Relaxed structures: KLuO2

In KLuO2 at 10 GPa, every Lu atom was replaced by Sc, Y or La. Each began in the structure of KLuO2, and the atoms and the lattice relaxed at 10 GPa within its symmetry.

KLuO2 (P63/mmc), at 10 GPa, relaxed in PBEsol (VASP):
{"group": "P6_3/mmc", "cell": {"a": 3.275, "c": 11.864}, "sites": [["K", "2c", "1/3", "2/3", 0.25], ["Lu", "2a", 0, 0, 0], ["O", "4f", "1/3", "2/3", 0.5962]]}

KLuO2 (P63/mmc), at 10 GPa, relaxed in LDA (GPAW):
{"group": "P6_3/mmc", "cell": {"a": 3.24, "c": 11.697}, "sites": [["K", "2c", "1/3", "2/3", 0.25], ["Lu", "2a", 0, 0, 0], ["O", "4f", "1/3", "2/3", 0.5969]]}

KLuO2 (P63/mmc), at 10 GPa, relaxed in PBEsol+D3(BJ) (SIESTA):
{"group": "P6_3/mmc", "cell": {"a": 3.251, "c": 11.714}, "sites": [["K", "2c", "1/3", "2/3", 0.25], ["Lu", "2a", 0, 0, 0], ["O", "4f", "1/3", "2/3", 0.5976]]}

KScO2 (P63/mmc), at 10 GPa, relaxed in HSE06 (VASP):
{"group": "P6_3/mmc", "cell": {"a": 3.144, "c": 11.871}, "sites": [["K", "2c", "1/3", "2/3", 0.25], ["O", "4f", "1/3", "2/3", 0.5912], ["Sc", "2a", 0, 0, 0]]}

KScO2 (P63/mmc), at 10 GPa, relaxed in PBEsol (VASP):
{"group": "P6_3/mmc", "cell": {"a": 3.126, "c": 11.775}, "sites": [["K", "2c", "1/3", "2/3", 0.25], ["O", "4f", "1/3", "2/3", 0.5921], ["Sc", "2a", 0, 0, 0]]}

KScO2 (P63/mmc), at 10 GPa, relaxed in r2SCAN (VASP):
{"group": "P6_3/mmc", "cell": {"a": 3.144, "c": 11.87}, "sites": [["K", "2c", "1/3", "2/3", 0.25], ["O", "4f", "1/3", "2/3", 0.5918], ["Sc", "2a", 0, 0, 0]]}

KYO2 (P63/mmc), at 10 GPa, relaxed in HSE06 (VASP):
{"group": "P6_3/mmc", "cell": {"a": 3.36, "c": 11.936}, "sites": [["K", "2c", "1/3", "2/3", 0.25], ["O", "4f", "1/3", "2/3", 0.596], ["Y", "2a", 0, 0, 0]]}

KYO2 (P63/mmc), at 10 GPa, relaxed in r2SCAN (VASP):
{"group": "P6_3/mmc", "cell": {"a": 3.365, "c": 11.927}, "sites": [["K", "2c", "1/3", "2/3", 0.25], ["O", "4f", "1/3", "2/3", 0.5968], ["Y", "2a", 0, 0, 0]]}

KLaO2 (P63/mmc), at 10 GPa, relaxed in HSE06 (VASP):
{"group": "P6_3/mmc", "cell": {"a": 3.6, "c": 11.868}, "sites": [["K", "2c", "1/3", "2/3", 0.25], ["La", "2a", 0, 0, 0], ["O", "4f", "1/3", "2/3", 0.6005]]}

KLaO2 (P63/mmc), at 10 GPa, relaxed in PBEsol (VASP):
{"group": "P6_3/mmc", "cell": {"a": 3.585, "c": 11.712}, "sites": [["K", "2c", "1/3", "2/3", 0.25], ["La", "2a", 0, 0, 0], ["O", "4f", "1/3", "2/3", 0.6012]]}

KLaO2 (P63/mmc), at 10 GPa, relaxed in r2SCAN (VASP):
{"group": "P6_3/mmc", "cell": {"a": 3.605, "c": 11.817}, "sites": [["K", "2c", "1/3", "2/3", 0.25], ["La", "2a", 0, 0, 0], ["O", "4f", "1/3", "2/3", 0.6014]]}

KLaO2 (P63/mmc), at 10 GPa, relaxed in PBEsol+D3(BJ) (SIESTA):
{"group": "P6_3/mmc", "cell": {"a": 3.57, "c": 11.509}, "sites": [["K", "2c", "1/3", "2/3", 0.25], ["La", "2a", 0, 0, 0], ["O", "4f", "1/3", "2/3", 0.6034]]}
